Relaxed surfaces of Ru2BiCa2O7 (Cmc21)

Miller indices refer to the conventional cell with roughly a = 19.8 Å, b = 5.4 Å, c = 5.6 Å. A slab's termination, or an adsorbate's site, needn't be the most stable one. Unless it was free, the lattice is the bulk crystal's, which may come from another functional.

A (100) slab (2 Bi, 4 Ca, 14 O and 4 Ru atoms, net moment 0.3 μB), relaxed in RPBE with the first 4 atoms held:
24
Lattice="5.4936 0 0 0 5.7073 0 0 0 23.4562" pbc="T T F"
Ca 1.459 2.533 11.327
Ca 4.035 5.387 11.327
O 1.784 0.194 11.554
O 3.71 3.048 11.554
O 4.694 2.684 7.518
O 0.8 5.538 7.518
Bi 4.18 0.471 7.67
Bi 1.313 3.324 7.67
O 2.395 1.773 9.078
O 3.099 4.627 9.078
Ru 1.362 0.038 9.557
Ru 4.132 2.892 9.557
O 5.033 1.02 9.698
O 0.461 3.874 9.698
O 4.524 0.171 13.466
O 0.969 3.025 13.466
Ca 4.137 2.678 13.861
Ca 1.356 5.532 13.861
O 2.657 1.341 15.151
O 2.837 4.195 15.151
Ru 1.291 2.824 15.399
Ru 4.203 5.678 15.399
O 5.426 1.465 15.744
O 0.068 4.319 15.744

A (100) slab with H added as an adsorbate (2 Bi, 4 Ca, 1 H, 14 O and 4 Ru atoms, net moment 2.1 μB), relaxed in RPBE with the first 14 atoms held:
25
Lattice="5.4936 0 0 0 5.7073 0 0 0 23.4562" pbc="T T F"
O 4.694 2.684 6.268
O 0.8 5.538 6.268
Bi 4.18 0.47 6.42
Bi 1.313 3.324 6.42
O 2.395 1.773 7.828
O 3.099 4.627 7.828
Ru 1.362 0.038 8.307
Ru 4.132 2.892 8.307
O 5.033 1.02 8.448
O 0.461 3.874 8.448
Ca 1.459 2.533 10.077
Ca 4.035 5.387 10.077
O 1.784 0.194 10.304
O 3.71 3.048 10.304
O 4.471 0.253 12.245
O 1.011 2.552 12.273
Ca 1.296 0.137 12.602
Ca 4.183 2.621 12.564
O 2.764 4.238 13.462
Ru 1.414 2.928 14.183
Ru 4.063 5.599 14.17
O 2.717 1.39 14.259
O 0.011 4.284 14.364
O 5.428 1.469 14.844
H 4.845 1.985 15.426

A (100) slab (2 Bi, 4 Ca, 14 O and 4 Ru atoms, net moment 0.5 μB), relaxed in RPBE with the first 14 atoms held:
24
Lattice="5.4936 0 0 0 5.7073 0 0 0 23.4562" pbc="T T F"
O 4.694 2.684 6.268
O 0.8 5.538 6.268
Bi 4.18 0.47 6.42
Bi 1.313 3.324 6.42
O 2.395 1.773 7.828
O 3.099 4.627 7.828
Ru 1.362 0.038 8.307
Ru 4.132 2.892 8.307
O 5.033 1.02 8.448
O 0.461 3.874 8.448
Ca 1.459 2.533 10.077
Ca 4.035 5.387 10.077
O 1.784 0.194 10.304
O 3.71 3.048 10.304
O 4.473 0.181 12.223
O 1.021 2.686 12.239
Ca 4.15 2.713 12.636
Ca 1.345 0.048 12.65
O 2.761 4.249 13.819
O 2.744 1.393 14.147
Ru 1.315 2.814 14.167
Ru 4.187 5.694 14.158
O 0.008 4.26 14.366
O 0.002 1.404 14.542

A (100) slab (2 Bi, 4 Ca, 14 O and 4 Ru atoms, net moment 0.3 μB), relaxed in RPBE with the first 14 atoms held:
24
Lattice="5.4936 0 0 0 5.7073 0 0 0 23.4562" pbc="T T F"
O 5.426 1.466 6.462
O 0.068 4.32 6.462
Ru 1.291 2.825 6.807
Ru 4.203 5.679 6.807
O 2.657 1.342 7.055
O 2.837 4.196 7.055
Ca 4.137 2.679 8.346
Ca 1.356 5.533 8.346
O 4.525 0.172 8.74
O 0.969 3.026 8.74
O 1.784 0.194 10.653
O 3.71 3.048 10.653
Ca 1.459 2.533 10.879
Ca 4.035 5.387 10.879
O 5.035 1.019 12.509
O 0.461 3.871 12.51
Ru 1.362 0.035 12.647
Ru 4.132 2.892 12.648
O 2.396 1.769 13.13
O 3.102 4.626 13.125
Bi 4.179 0.47 14.536
Bi 1.316 3.323 14.538
O 4.695 2.684 14.69
O 0.797 5.533 14.686
